Relaxed surfaces of SeLiPt (F-43m)

Miller indices refer to the conventional cell with roughly a = 5.9 Å. A slab's termination, or an adsorbate's site, needn't be the most stable one. Unless it was free, the lattice is the bulk crystal's, which may come from another functional.

A (311) slab (18 Li, 18 Pt and 18 Se atoms), relaxed in r2SCAN+rVV10 with the first 24 atoms held:
54
Lattice="7.2092 0 0 2.4031 7.9701 0 0 0 30.1931" pbc="T T F"
Se 1.202 1.811 11.991
Se 2.403 5.796 11.991
Pt 6.008 2.536 12.434
Pt 7.209 6.521 12.434
Li 3.605 3.261 12.878
Li 4.806 7.246 12.878
Se 4.806 0.725 13.765
Se 6.008 4.71 13.765
Pt 2.403 1.449 14.209
Pt 3.605 5.434 14.209
Li 7.209 2.174 14.653
Li 8.411 6.159 14.653
Se 2.403 3.623 15.54
Se 3.605 7.608 15.54
Pt 6.008 0.362 15.984
Pt 7.209 4.347 15.984
Li 3.605 1.087 16.428
Li 4.806 5.072 16.428
Se 6.008 2.536 17.315
Se 7.209 6.521 17.315
Pt 3.605 3.261 17.759
Pt 4.806 7.246 17.759
Li 0 0 18.202
Li 1.202 3.985 18.202
Se 8.045 3.252 7.626
Li 4.386 1.741 7.858
Li 7.132 5.647 8.007
Li 4.068 4.591 8.142
Se 9.24 6.868 8.184
Pt 6.859 1.261 8.319
Pt 2.537 3.002 9.281
Pt 6.243 3.584 9.299
Li 2.163 0.569 9.647
Pt 7.325 7.858 9.576
Pt 3.618 6.25 9.888
Se 5.947 5.922 10.304
Se 4.505 2.248 10.438
Li 6.778 0.183 11.23
Li 7.945 4.141 11.226
Se 2.445 1.379 19.008
Se 3.606 5.511 19.018
Pt 7.519 2.262 19.879
Li 5.034 3.028 19.882
Pt 8.528 5.869 19.971
Li 6.034 6.859 20.092
Se 5.918 0.392 20.652
Pt 3.606 1.362 21.235
Pt 2.151 3.625 21.22
Se 6.94 4.387 21.154
Pt 4.361 5.116 21.378
Li 1.039 1.291 22.126
Li 2.375 6.551 22.229
Se 4.962 7.271 22.473
Se 3.878 3.198 22.848

A (311) slab (9 Li, 9 Pt and 9 Se atoms), relaxed in r2SCAN+rVV10 with the first 12 atoms held:
27
Lattice="4.1623 0 0 -2.0811 6.9023 0 0 0 29.7494" pbc="T T F"
Se 0 3.765 11.547
Pt 0 1.255 11.991
Li 2.081 5.647 12.434
Se 2.081 0.627 13.322
Pt 0 5.02 13.765
Li 0 2.51 14.209
Se 2.081 4.392 15.097
Pt 2.081 1.882 15.54
Li 0 6.275 15.984
Se 0 1.255 16.871
Pt 2.081 5.647 17.315
Li 2.081 3.137 17.759
Se 0.581 3.304 7.259
Li 2.558 2.021 7.61
Li -1.022 5.779 8.646
Pt 0.312 1.749 9.148
Pt 0.996 4.339 9.393
Se 1.148 6.761 9.948
Li 2.164 2.389 10.805
Se 0.012 4.748 18.327
Li 1.984 0.299 19.243
Pt -0.007 2.379 19.158
Li 2.732 4.447 20.455
Se -0.199 1.068 21.203
Pt 0.632 3.318 21.567
Pt -0.413 6.534 21.818
Se 1.549 5.212 22.659

A (210) slab (20 Li, 20 Pt and 20 Se atoms), relaxed in r2SCAN+rVV10 with the first 20 atoms held:
60
Lattice="7.2092 0 0 -2.4031 10.7469 0 0 0 27.3822" pbc="T T F"
Pt 0 1.612 11.717
Pt 2.403 6.985 11.717
Se 4.806 1.075 12.375
Li 6.008 3.761 12.375
Se 0 6.448 12.375
Li 1.202 9.135 12.375
Pt 3.605 3.224 13.033
Pt -1.202 8.598 13.033
Li 0 0 13.691
Se 1.202 2.687 13.691
Li 2.403 5.373 13.691
Se 3.605 8.06 13.691
Pt 0 4.836 14.349
Pt 2.403 10.21 14.349
Li 3.605 1.612 15.007
Se 4.806 4.299 15.007
Li -1.202 6.985 15.007
Se 0 9.672 15.007
Pt 1.202 1.075 15.665
Pt 3.605 6.448 15.665
Li -0.678 10.089 7.185
Se 6.54 0.375 7.543
Se 3.082 1.724 7.903
Se 5.315 6.614 8.014
Pt 4.477 8.842 8.246
Li 4.904 4.257 8.366
Pt -0.187 8.089 8.876
Pt 5.256 1.889 9.063
Pt 1.082 10.448 9.105
Li 0.946 1.15 9.224
Li 1.412 5.66 9.541
Se 2.105 8.274 9.576
Pt 2.923 3.33 9.693
Se -0.092 3.428 9.947
Li 3.516 10.444 10.247
Pt -1.142 5.865 10.253
Li 4.758 7.965 10.745
Se 3.773 4.982 11.248
Se -1.277 10.225 11.243
Li 2.679 1.366 11.279
Li -0.511 3.007 16.135
Se 5.944 0.601 16.232
Se 1.25 6.105 16.246
Li 2.389 8.979 16.757
Pt -0.084 8.059 17.041
Se 2.174 2.515 17.421
Se 4.636 7.86 17.502
Pt 4.587 2.215 17.567
Li -1.832 10.215 17.592
Li 3.487 4.763 17.739
Pt 0.677 4.395 17.93
Pt 5.808 5.933 18.188
Pt 2.644 0.48 18.633
Se 5.852 3.689 19.133
Se 1.238 9.08 19.217
Pt 3.608 9.295 19.229
Li 0.57 6.723 19.464
Li 5.226 0.907 19.638
Li 0.87 2.265 19.666
Se -1.755 10.588 20.153
